Relaxed point defects in AlZnSP (P3m1)

Each is one defect in a periodic cell, named by the atoms that it adds and removes. Nearby atoms may have rearranged, and its site needn't be the most stable one. Unless it was free, the lattice is the bulk crystal's, which may come from another functional.

Cu in place of one Zn atom (Al12CuP12S12Zn11, atomic moments summing to 0.7 μB), loosely relaxed in r2SCAN:
48
Lattice="7.6805 0 -6.2846 -3.8403 6.6515 -6.2846 3.8403 6.6515 6.2846" pbc="T T T"
Zn 1.952 5.56 -9.473
S 5.771 3.327 -8.586
S 0.013 6.652 -8.592
S 3.859 6.686 -8.638
S 5.754 9.966 -8.573
Al 5.75 3.316 -6.275
Al 0.003 6.64 -6.283
Al 3.852 6.666 -6.321
Al 7.674 6.652 -6.278
Al 5.767 9.973 -6.278
P 3.819 2.213 -5.511
P 7.639 2.185 -5.461
P -1.925 5.54 -5.517
P 1.931 5.541 -5.523
P 5.748 5.541 -5.527
P 0.009 8.86 -5.529
P 3.831 8.87 -5.513
P 7.681 8.864 -5.507
P 5.746 12.188 -5.518
Zn 3.849 2.228 -3.175
Cu 7.714 2.244 -3.174
Zn 1.923 5.542 -3.175
Zn 5.752 5.536 -3.188
Zn 9.581 5.516 -3.169
Zn -1.922 5.553 -3.18
Zn -0.013 8.885 -3.185
Zn 3.835 8.879 -3.179
Zn 7.689 8.869 -3.171
S 5.78 3.326 -2.352
S 1.905 3.318 -2.273
S 0.008 6.66 -2.309
S 3.837 6.658 -2.304
S 7.673 6.653 -2.303
S 1.917 9.985 -2.304
S 5.765 9.985 -2.313
Al 1.913 3.318 0.049
Al 5.772 3.333 -0.041
Al 3.839 6.643 0.004
Al 11.511 6.643 -0.003
Al 7.672 6.651 0.007
Al 1.916 9.976 0.005
Al 5.753 9.977 -0.006
P 1.91 5.544 0.776
P 5.755 5.534 0.771
P 3.834 8.861 0.763
Zn 5.768 5.55 3.109
Zn 3.836 8.863 3.098
S 3.834 6.647 3.971

Cu in place of one Zn atom (Al24CuP24S24Zn23, charge -1), relaxed in r2SCAN:
96
Lattice="0 0 12.5692 11.5208 6.6515 0 0 13.303 0" pbc="T T T"
Al 0.003 0.045 0.017
Al 1.883 3.305 0.019
Al 5.755 3.323 0.012
Al 0.001 6.648 0.022
Al 3.836 6.647 0.012
Al 7.686 6.655 0.022
Al 1.921 9.985 0.012
Al 5.768 9.974 0.012
Al 9.641 9.955 0.017
Al 3.839 13.305 0.021
Al 7.688 13.3 0.012
Al 9.601 16.636 0.012
P 0 2.217 0.826
P 3.835 2.221 0.769
P 1.92 5.538 0.77
P 5.758 5.542 0.774
P -0.001 8.872 0.772
P 3.839 8.868 0.77
P 7.686 8.873 0.769
P 1.915 12.197 0.769
P 5.763 12.192 0.772
P 9.599 12.188 0.768
P 7.679 15.52 0.772
P 9.608 18.848 0.768
Zn 3.784 2.243 3.112
Zn 1.913 5.487 3.113
Zn 5.767 5.547 3.112
Zn 9.652 5.574 3.111
Zn 3.839 8.867 3.108
Zn 7.733 8.897 3.112
Cu 11.519 8.861 3.086
Zn 9.601 12.135 3.111
Zn 1.871 12.223 3.111
Zn 5.751 12.199 3.11
Zn 7.678 15.52 3.109
Zn 11.52 15.51 3.111
S 0.001 0.03 3.981
S 1.891 3.31 3.982
S 5.757 3.323 3.976
S 3.837 6.65 3.975
S 7.69 6.656 3.977
S 1.92 9.976 3.976
S 5.76 9.977 3.976
S 9.629 9.961 3.98
S 3.83 13.306 3.977
S 7.68 13.302 3.977
S 11.517 13.293 3.978
S 9.601 16.628 3.976
Al 0.002 0.006 6.263
Al 1.919 3.324 6.263
Al 5.759 3.324 6.285
Al 0.002 6.655 6.285
Al 3.838 6.651 6.284
Al 7.682 6.652 6.284
Al 1.923 9.982 6.285
Al 5.766 9.974 6.285
Al 9.608 9.977 6.262
Al 3.843 13.302 6.284
Al 7.686 13.302 6.285
Al 9.6 16.633 6.285
P 0.001 2.218 7.05
P 1.918 5.544 7.049
P 9.6 5.544 7.048
P 7.682 8.868 7.05
P 1.922 12.195 7.049
P 9.602 12.196 7.049
P 3.841 15.518 7.049
P 5.757 5.542 7.051
P 0 8.874 7.052
P 3.841 8.869 7.051
P 5.764 12.191 7.051
P 7.68 15.52 7.052
Zn 3.832 2.218 9.381
Zn 1.917 5.535 9.382
Zn 5.762 5.544 9.387
Zn 9.604 5.545 9.381
Zn 3.837 8.867 9.386
Zn 7.685 8.87 9.382
Zn 11.519 8.867 9.378
Zn 1.914 12.197 9.382
Zn 5.753 12.194 9.387
Zn 9.6 12.188 9.381
Zn 7.678 15.518 9.387
Zn 11.518 15.513 9.387
S 1.92 3.326 10.262
S 5.757 3.324 10.263
S 3.838 6.649 10.262
S 7.682 6.652 10.27
S 1.917 9.976 10.262
S 5.759 9.976 10.263
S 9.597 9.978 10.26
S 3.835 13.304 10.269
S 7.678 13.3 10.263
S 11.519 13.298 10.27
S 9.599 16.628 10.263
S 11.519 19.95 10.261
